Relaxed structures: Fm-3m Cu(100) on Fm-3m BaTe(100)

4 cells of Cu(100) on 1 of BaTe(100), with [01-1] along [011]; the film is strained by −1.7% and −1.7% in the plane and +2.1% along its normal. The learned potential PET-MAD placed the film on the substrate, for up to three pairs of terminations. DFT then relaxed up to 6 Å on each side of the interface, with the rest of the substrate held and the rest of the film rigid, and the same atoms of each slab alone.

The interface (Ba6Cu28Te6), relaxed in r2SCAN+rVV10:
40
Lattice="4.9642 0 0 0 4.9642 0 0 0 44.8" pbc="T T F"
Te 0.005 0.005 6.969
Ba 2.488 2.485 7.049
Ba 0.006 0.006 10.45
Te 2.486 2.489 10.471
Te 0 0 13.972
Ba 2.482 2.482 13.972
Ba 0 0 17.482
Te 2.482 2.482 17.482
Te 4.957 4.942 20.939
Ba 2.474 2.46 21.006
Ba 4.949 4.918 24.367
Te 2.467 2.435 24.657
Cu 1.238 1.195 27.094
Cu 3.694 1.197 27.094
Cu 1.234 3.652 27.092
Cu 3.69 3.654 27.092
Cu 4.946 4.905 28.837
Cu 2.464 2.424 28.939
Cu 4.946 2.424 28.881
Cu 2.464 4.906 28.881
Cu 1.215 1.175 30.706
Cu 3.712 1.175 30.706
Cu 1.215 3.672 30.706
Cu 3.713 3.673 30.706
Cu 2.464 2.424 32.517
Cu 4.946 2.424 32.517
Cu 2.464 4.906 32.517
Cu 4.946 4.906 32.517
Cu 1.224 1.183 34.311
Cu 3.706 1.183 34.311
Cu 1.224 3.666 34.311
Cu 3.706 3.666 34.311
Cu 2.463 2.422 36.123
Cu 4.945 2.422 36.123
Cu 2.463 4.904 36.123
Cu 4.945 4.904 36.123
Cu 1.223 1.181 37.881
Cu 3.705 1.181 37.881
Cu 1.223 3.663 37.881
Cu 3.705 3.663 37.881

The strained slab of Fm-3m Cu(100) alone (Cu28), relaxed in r2SCAN+rVV10:
28
Lattice="4.9642 0 0 0 4.9642 0 0 0 24" pbc="T T F"
Cu 1.225 1.179 6.634
Cu 3.707 1.183 6.634
Cu 1.221 3.661 6.634
Cu 3.703 3.665 6.634
Cu 2.463 2.422 8.396
Cu 4.946 2.422 8.396
Cu 2.463 4.904 8.396
Cu 4.945 4.904 8.396
Cu 1.222 1.181 10.207
Cu 3.704 1.182 10.207
Cu 1.222 3.663 10.207
Cu 3.704 3.664 10.207
Cu 2.464 2.422 12.001
Cu 4.946 2.422 12.001
Cu 2.464 4.904 12.001
Cu 4.946 4.904 12.001
Cu 1.224 1.182 13.796
Cu 3.706 1.182 13.796
Cu 1.224 3.664 13.796
Cu 3.706 3.664 13.796
Cu 2.463 2.421 15.607
Cu 4.945 2.421 15.607
Cu 2.463 4.903 15.607
Cu 4.945 4.903 15.607
Cu 1.223 1.18 17.366
Cu 3.705 1.18 17.366
Cu 1.223 3.662 17.366
Cu 3.705 3.662 17.366
